Relaxed structures: Pmn21 Cu2CdSiSe4(010) on I-42d CuPN2(110)

1 cell of Cu2CdSiSe4(010) on 2 of CuPN2(110), with [001] along [1-10]; the film is strained by −4.0% and −4.0% in the plane and +4.4% along its normal. The learned potential PET-MAD placed the film on the substrate, for up to three pairs of terminations. DFT then relaxed up to 6 Å on each side of the interface, with the rest of the substrate held and the rest of the film rigid, and the same atoms of each slab alone.

The interface (8 Cd, 40 Cu, 48 N, 24 P, 32 Se and 8 Si atoms), relaxed in r2SCAN+rVV10:
160
Lattice="3.9928 4.8645 0 -5.9265 4.8645 0 0 0 60.48" pbc="T T F"
N -3.778 3.248 7.186
N 1.181 3.248 7.186
Cu -0.231 2.076 7.479
Cu -1.198 6.941 7.479
P -3.369 4.457 8.042
P 1.591 4.457 8.042
N -1.915 5.206 7.953
N 3.045 5.206 7.953
Cu -2.926 2.503 8.989
Cu 2.034 2.503 8.989
N -4.38 5.368 8.983
N 0.58 5.368 8.983
P -0.975 4.859 9.257
P 3.985 4.859 9.257
N -1.06 3.24 9.523
N -2.027 8.104 9.523
N -0.592 0.812 10.578
N -1.558 5.677 10.578
P -0.482 2.437 10.819
Cu -3.45 4.848 10.801
Cu 1.509 4.848 10.801
P -1.449 7.302 10.819
N 1.1 2.829 11.052
N 0.134 7.694 11.052
N -1.385 2.841 12.139
N -2.352 7.706 12.139
Cu 0 0 12.372
P -2.963 2.432 12.372
P 1.996 2.432 12.372
Cu -0.967 4.864 12.372
N -4.018 5.679 12.639
N 0.941 5.678 12.639
N -3.535 3.246 13.679
N 1.425 3.246 13.679
Cu -0.483 2.432 13.946
P -3.447 4.865 13.946
P 1.513 4.864 13.946
Cu -1.45 7.297 13.946
N -1.877 5.267 14.212
N 3.083 5.267 14.212
N -4.356 5.267 15.253
N 0.603 5.267 15.253
P 0 0 15.519
Cu -2.963 2.432 15.519
Cu 1.996 2.432 15.519
P -0.967 4.864 15.519
N -1.055 3.246 15.785
N -2.022 8.111 15.785
N -0.572 0.814 16.826
N -1.539 5.679 16.826
P -0.483 2.432 17.092
Cu -3.447 4.865 17.092
Cu 1.513 4.864 17.092
P -1.45 7.297 17.092
N 1.087 2.834 17.359
N 0.12 7.699 17.359
N -1.393 2.834 18.399
N -2.36 7.699 18.399
Cu 0 0 18.666
P -2.963 2.432 18.666
P 1.996 2.432 18.666
Cu -0.967 4.864 18.666
N -4.018 5.679 18.932
N 0.941 5.678 18.932
N -3.535 3.246 19.973
N 1.425 3.246 19.973
Cu -0.482 2.429 20.229
P -3.441 4.869 20.242
P 1.518 4.868 20.246
Cu -1.452 7.31 20.254
N -1.864 5.275 20.485
N 3.096 5.261 20.49
N -4.359 5.286 21.547
N 0.627 5.275 21.556
Cu -2.972 2.439 21.838
Cu 2 2.442 21.818
P -0.946 4.864 21.802
P 3.983 4.867 21.828
N -1.028 3.237 22.032
N -2.024 8.107 22.087
N -0.628 0.825 23.114
N -1.533 5.642 23.105
Cu -3.397 4.793 23.33
P -0.511 2.448 23.395
P -1.434 7.252 23.402
N 0.138 7.668 23.633
N 1.085 2.847 23.655
Cu 1.597 4.826 23.675
N -1.352 2.969 24.68
N -2.404 7.566 24.693
P -3.919 6.954 24.821
N -4.172 5.43 25.031
P -2.925 2.506 25.056
Cu -1.897 9.426 25.112
Cu -0.527 4.749 25.186
N 1.112 5.751 25.329
Cu -3.716 4.016 26.476
Cu 2.266 5.275 26.81
Se 1.188 2.773 27.068
Se -1.821 5.332 27.236
Se -1.652 9.188 27.916
Si -2.744 7.18 28.146
Se -2.354 2.14 28.588
Cd 0.235 4.809 28.743
Se -3.172 6.746 30.367
Cd -4.866 4.719 30.462
Si -1.856 2.341 30.779
Se -0.393 4.059 31.106
Cu 1.799 3.504 31.815
Cu -1.379 6.096 31.805
Se 3.027 5.502 31.995
Se 0.294 7.756 31.994
Se 1.26 2.895 34.083
Se -1.936 5.5 34.082
Cu -0.382 1.219 34.262
Cu -3.239 3.535 34.272
Se -1.371 8.964 35.144
Si -2.812 7.221 35.287
Cd 0.116 4.751 35.538
Se -2.206 1.888 35.649
Se -3.175 6.759 37.504
Cd -4.839 4.751 37.617
Si -1.844 2.357 37.864
Se -0.404 4.1 38.011
Cu 1.721 3.541 38.885
Cu -1.355 6.084 38.89
Se 3.027 5.502 39.071
Se 0.294 7.756 39.07
Se 1.26 2.895 41.159
Se -1.936 5.5 41.158
Cu -0.382 1.219 41.338
Cu -3.239 3.535 41.348
Se -1.371 8.964 42.22
Si -2.812 7.221 42.363
Cd 0.116 4.751 42.613
Se -2.206 1.888 42.724
Se -3.175 6.759 44.579
Cd -4.839 4.751 44.692
Si -1.844 2.357 44.94
Se -0.404 4.1 45.086
Cu 1.721 3.541 45.96
Cu -1.355 6.084 45.966
Se 3.027 5.502 46.147
Se 0.294 7.756 46.146
Se 1.26 2.895 48.234
Se -1.936 5.5 48.233
Cu -0.382 1.219 48.414
Cu -3.239 3.535 48.423
Se -1.37 8.967 49.263
Si -2.808 7.226 49.378
Cd 0.113 4.754 49.768
Se -2.189 1.916 49.854
Se -3.274 6.657 51.525
Cd -5.008 4.568 51.795
Si -1.821 2.398 52.094
Cu 1.976 3.849 52.331
Se -0.366 4.153 52.319
Cu -1.129 6.381 52.341
Se 0.363 7.833 53.344
Se 3.078 5.601 53.355

The strained slab of Pmn21 Cu2CdSiSe4(010) alone (8 Cd, 16 Cu, 32 Se and 8 Si atoms), relaxed in r2SCAN+rVV10:
64
Lattice="3.9928 4.8645 0 -5.9265 4.8645 0 0 0 40.32" pbc="T T F"
Se 1.345 2.976 6.925
Se -1.834 5.583 6.921
Cu -0.12 1.482 7.904
Cu -3 3.85 7.907
Se -1.321 9.001 7.974
Si -2.776 7.236 8.168
Cd 0.023 4.61 8.481
Se 1.736 6.683 8.73
Se -3.148 6.768 10.405
Cd -4.829 4.735 10.519
Si -1.803 2.373 10.892
Se -0.367 4.12 11.008
Cu 1.77 3.526 11.843
Cu -1.359 6.102 11.851
Se 3.057 5.505 12.045
Se 0.324 7.758 12.044
Se 1.289 2.898 14.133
Se -1.906 5.502 14.132
Cu -0.352 1.222 14.312
Cu -3.209 3.538 14.322
Se -1.341 8.966 15.194
Si -2.783 7.224 15.337
Cd 0.146 4.754 15.587
Se -2.176 1.891 15.699
Se -3.146 6.761 17.554
Cd -4.81 4.754 17.667
Si -1.814 2.359 17.914
Se -0.374 4.103 18.061
Cu 1.751 3.543 18.935
Cu -1.325 6.087 18.94
Se 3.057 5.505 19.121
Se 0.324 7.758 19.12
Se 1.289 2.898 21.209
Se -1.906 5.502 21.208
Cu -0.352 1.222 21.388
Cu -3.209 3.538 21.398
Se -1.341 8.966 22.27
Si -2.783 7.224 22.413
Cd 0.146 4.754 22.663
Se -2.176 1.891 22.774
Se -3.146 6.761 24.629
Cd -4.81 4.754 24.742
Si -1.814 2.359 24.99
Se -0.374 4.103 25.136
Cu 1.751 3.543 26.01
Cu -1.325 6.087 26.016
Se 3.057 5.505 26.197
Se 0.324 7.758 26.195
Se 1.289 2.898 28.284
Se -1.906 5.502 28.283
Cu -0.352 1.222 28.463
Cu -3.209 3.538 28.473
Se -1.34 8.97 29.313
Si -2.778 7.229 29.428
Cd 0.143 4.756 29.818
Se -2.159 1.918 29.904
Se -3.244 6.659 31.575
Cd -4.978 4.571 31.845
Si -1.792 2.4 32.144
Cu 2.006 3.852 32.381
Se -0.336 4.155 32.369
Cu -1.099 6.384 32.391
Se -0.885 0.74 33.404
Se -3.601 2.971 33.394
